Relaxed structures from a DFT study of an N dangling bond (backed by two Si) near the interface of Si3N4 on the polar faces of GaN

They can include metastable forms and reference structures, such as a clean host or a free molecule. Learned potentials proposed many of the starting structures, and made any amorphous part.

A reaction's end (Ga75H20N146Si50, net moment 1 μB), relaxed in HSE06:
291
Lattice="11.4786 0 0 -0.4415 11.4701 0 -0.2932 -0.2245 23.9293" pbc="T T T"
H 7.252 10.297 0.022
N 10.162 1.232 0.442
N 0.03 6.631 0.538
N 9.184 4.407 0.682
N 6.995 1.965 0.815
N 3.839 2.713 0.836
N 0.763 3.566 0.832
N 6.131 4.981 0.763
N 2.167 8.858 0.838
N 10.539 9.637 0.791
N 4.305 11.087 0.774
N 1.687 0.432 0.859
N 3.057 5.777 0.884
N 8.306 7.358 0.929
N 5.266 8.079 0.901
N 7.419 10.402 1.01
Ga 8.74 2.5 1.252
Ga 9.233 10.973 1.32
Ga 6.531 0.27 1.449
Ga 0.404 1.681 1.36
Ga 5.691 3.173 1.409
Ga 10.952 4.876 1.413
Ga 4.754 6.262 1.419
Ga 1.781 7.031 1.367
Ga 10.136 7.841 1.352
Ga 0.841 10.183 1.396
Ga 3.377 0.901 1.453
Ga 2.583 4.083 1.465
Ga 7.846 5.562 1.457
Ga 3.918 9.339 1.495
Ga 7.001 8.615 1.564
N 0.355 1.743 3.337
N 8.799 2.505 3.27
N 10.968 4.834 3.335
N 10.107 7.848 3.314
N 9.221 10.939 3.3
N 6.534 0.195 3.403
N 3.477 0.947 3.404
N 5.655 3.261 3.37
N 2.571 4.001 3.408
N 7.877 5.55 3.378
N 4.817 6.317 3.388
N 1.692 7.091 3.353
N 3.91 9.365 3.414
N 0.815 10.123 3.368
N 7.004 8.613 3.467
Ga 1.683 0.452 3.986
Ga 10.093 1.238 3.994
Ga 7.014 1.996 3.957
Ga 3.902 2.733 4.028
Ga 0.803 3.51 3.997
Ga 9.212 4.268 3.981
Ga 6.104 5.03 4.021
Ga 3.025 5.807 3.979
Ga -0.051 6.602 4.016
Ga 8.353 7.334 4.019
Ga 2.122 8.862 4.025
Ga 10.531 9.648 3.981
Ga 7.458 10.428 4.011
Ga 5.23 8.084 4.06
Ga 4.345 11.158 4.059
N 7.01 1.986 5.931
N 9.216 4.274 5.933
N 3.023 5.806 5.945
N 10.53 9.648 5.941
N 1.689 0.458 5.96
N 10.095 1.223 5.957
N 3.904 2.741 5.978
N 0.81 3.511 5.953
N 6.117 5.032 5.962
N -0.065 6.583 5.962
N 8.345 7.343 5.96
N 5.229 8.096 5.993
N 2.131 8.876 5.974
N 7.457 10.414 5.963
N 4.344 11.159 6.002
Ga 6.561 0.208 6.6
Ga 3.446 0.964 6.624
Ga 0.382 1.731 6.624
Ga 8.766 2.491 6.588
Ga 5.676 3.242 6.59
Ga 2.58 4.024 6.595
Ga 10.98 4.789 6.588
Ga 7.886 5.552 6.565
Ga 4.785 6.299 6.599
Ga 1.713 7.085 6.594
Ga 10.105 7.878 6.604
Ga 7.006 8.624 6.579
Ga 3.896 9.371 6.614
Ga 0.81 10.153 6.625
Ga 9.218 10.913 6.616
N 8.764 2.494 8.542
N 5.671 3.235 8.541
N 10.992 4.792 8.537
N 7.883 5.564 8.502
N 4.791 6.288 8.546
N 1.718 7.088 8.537
N 7 8.626 8.523
N 6.549 0.192 8.561
N 3.445 0.964 8.581
N 0.392 1.729 8.595
N 2.583 4.02 8.552
N 10.111 7.904 8.553
N 3.894 9.355 8.554
N 0.818 10.152 8.598
N 9.218 10.912 8.578
Ga 9.209 4.299 9.128
Ga -0.053 6.598 9.141
Ga 8.337 7.353 9.123
Ga 5.237 8.081 9.141
Ga 10.096 1.23 9.207
Ga 6.996 1.977 9.186
Ga 3.9 2.75 9.212
Ga 0.837 3.518 9.231
Ga 6.131 5.015 9.155
Ga 3.016 5.8 9.197
Ga 2.135 8.859 9.222
Ga 7.446 10.396 9.19
Ga 4.32 11.14 9.178
Ga 1.704 0.448 9.296
Ga 10.548 9.678 9.288
N 8.347 7.373 11.038
N 9.203 4.336 11.052
N 6.146 4.979 11.107
N 3.01 5.804 11.143
N -0.059 6.63 11.062
N 5.249 8.043 11.079
N 4.28 11.088 11.115
N 10.081 1.245 11.154
N 6.995 1.956 11.152
N 3.9 2.754 11.167
N 0.838 3.543 11.21
N 2.146 8.831 11.18
N 7.434 10.391 11.16
N 1.712 0.436 11.285
N 10.555 9.736 11.322
Ga 6.479 0.152 11.716
Ga 8.775 2.56 11.694
Ga 10.966 4.86 11.653
Ga 7.877 5.616 11.714
Ga 4.802 6.246 11.703
Ga 10.094 7.89 11.735
Ga 7.001 8.581 11.707
Ga 3.932 9.275 11.749
Ga 5.671 3.212 11.771
Ga 1.676 7.048 11.815
Ga 3.494 0.962 11.863
Ga 0.364 1.748 11.892
Ga 2.605 4.05 11.908
Ga 9.133 11 11.863
Ga 0.93 10.104 12.007
H 0.277 1.77 13.446
N 6.109 -0.006 13.549
H 3.786 1.12 13.45
N 8.915 2.943 13.546
N 10.806 5.155 13.598
N 8.088 5.76 13.629
N 5.011 6.081 13.6
N 10 7.784 13.63
N 6.982 8.259 13.595
N 1.398 7.117 13.739
N 4.056 8.661 13.743
N 2.949 4.247 13.79
N 9.025 -0.008 13.938
N 5.58 3.12 13.867
H -0.022 4.471 14.009
N 1.57 9.805 13.957
H 6.55 3.369 14.085
Si 9.15 4.553 14.08
Si 8.401 7.397 14.15
H 4.264 9.594 14.128
Si 5.493 7.589 14.193
Si -0.216 6.804 14.267
Si 4.553 4.628 14.352
Si 2.378 8.325 14.479
H 9.326 10.975 14.489
Si 5.598 1.321 14.574
Si 6.959 11.17 14.623
Si 8.83 1.707 14.701
Si 0.909 10.601 15.246
N 7.255 1.361 15.285
N 0.556 3.435 15.314
Si 2.2 3.849 15.254
N 1.543 0.812 15.493
N 10.687 10.664 15.661
N 3.398 2.716 15.841
N 9.175 4.316 15.751
N 4.664 0.444 15.904
N 10.101 1.835 15.89
N 5.689 7.634 15.905
N 8.466 7.845 15.855
N 6.59 10.161 15.926
N -0.398 6.766 16.014
N 4.694 4.822 16.084
Si 10.566 3.451 16.212
N 2.796 8.029 16.171
Si -0.075 0.827 16.255
Si 3.038 1.159 16.284
H 9.009 5.113 16.349
N 1.933 5.228 16.384
Si 7.035 8.574 16.436
Si 9.806 7.577 16.895
Si 4.371 7.915 16.898
N 1.293 10.036 16.889
Si 5.275 10.851 16.917
Si 4.542 3.334 16.984
H 6.413 2.035 17.059
Si 3.43 5.378 17.194
Si 0.479 5.73 17.152
Si -0.365 10.212 17.283
N 4.244 9.564 17.519
N 11.029 4.222 17.64
Si 2.508 9.158 17.592
N 5.693 2.345 17.717
N 2.594 1.347 17.924
H 6.806 6.046 17.851
N 10.31 8.918 17.921
N -0.144 0.329 17.985
N 9.394 6.439 18.095
N 4.049 6.683 18.095
N 7.084 8.761 18.15
N 6.844 0.111 18.172
N 3.495 3.991 18.196
H 2.041 0.61 18.332
N 0.602 6.735 18.582
H 8.714 2.146 18.723
Si 7.928 5.995 18.803
Si 2.674 2.72 18.938
Si 7.37 10.354 18.872
N 9.642 2.208 19.128
Si 10.048 3.89 19.077
Si 5.904 1.271 19.15
N 2.106 8.84 19.325
Si 10.367 0.686 19.409
N 8.351 4.43 19.351
Si 10.567 6.511 19.375
N 8.982 10.672 19.485
Si 10.113 9.297 19.624
Si 6.502 8.121 19.715
Si 4.272 6.271 19.817
N 4.98 -0.071 19.95
Si 1.601 7.26 19.929
N 1.303 3.029 19.964
N 3.818 2.286 20.118
N 10.928 4.981 20.09
N 5.422 4.899 20.176
N 2.562 5.856 20.268
N 7.497 6.859 20.253
N 9.896 7.777 20.312
N 4.893 7.921 20.258
N 6.643 9.749 20.312
N 6.398 2.477 20.362
Si 7.103 4.048 20.442
N 2.141 0.317 20.5
Si 1.127 4.656 20.613
N -0.024 9.89 20.574
Si 1.72 10.06 20.566
Si 3.774 0.725 20.798
Si 4.894 3.358 20.757
Si 4.784 9.737 20.794
Si 1.132 1.598 21.05
N 10.992 0.933 21.133
H -0.383 10.7 21.092
N 0.694 7.359 21.543
Si 8.694 7.375 21.467
H 0.149 8.218 21.491
N 3.142 9.885 21.659
Si 7.263 10.09 21.911
N 8.371 0.277 22.147
N 7.361 4.301 22.177
N 0.776 4.827 22.323
N 8.202 8.743 22.321
N 4.517 3.627 22.414
N 9.544 6.026 22.36
N 5.531 10.143 22.394
H 7.569 0.821 22.478
N 4.074 0.933 22.473
Si 9.809 1.254 22.501
N 1.675 2.299 22.535
N 10.121 3.03 22.522
H 5.483 6.112 22.563
Si -0.168 6.232 22.64
Si 8.969 4.395 22.837
Si 5.783 4.716 22.943
Si 3.426 2.4 23.044
Si 0.379 3.349 23.041
Si 4.054 10.823 22.952
H 1.929 8.636 23.747
H 10.177 9.397 23.702
H 7.963 7.292 23.849
H 5.014 7.908 23.813
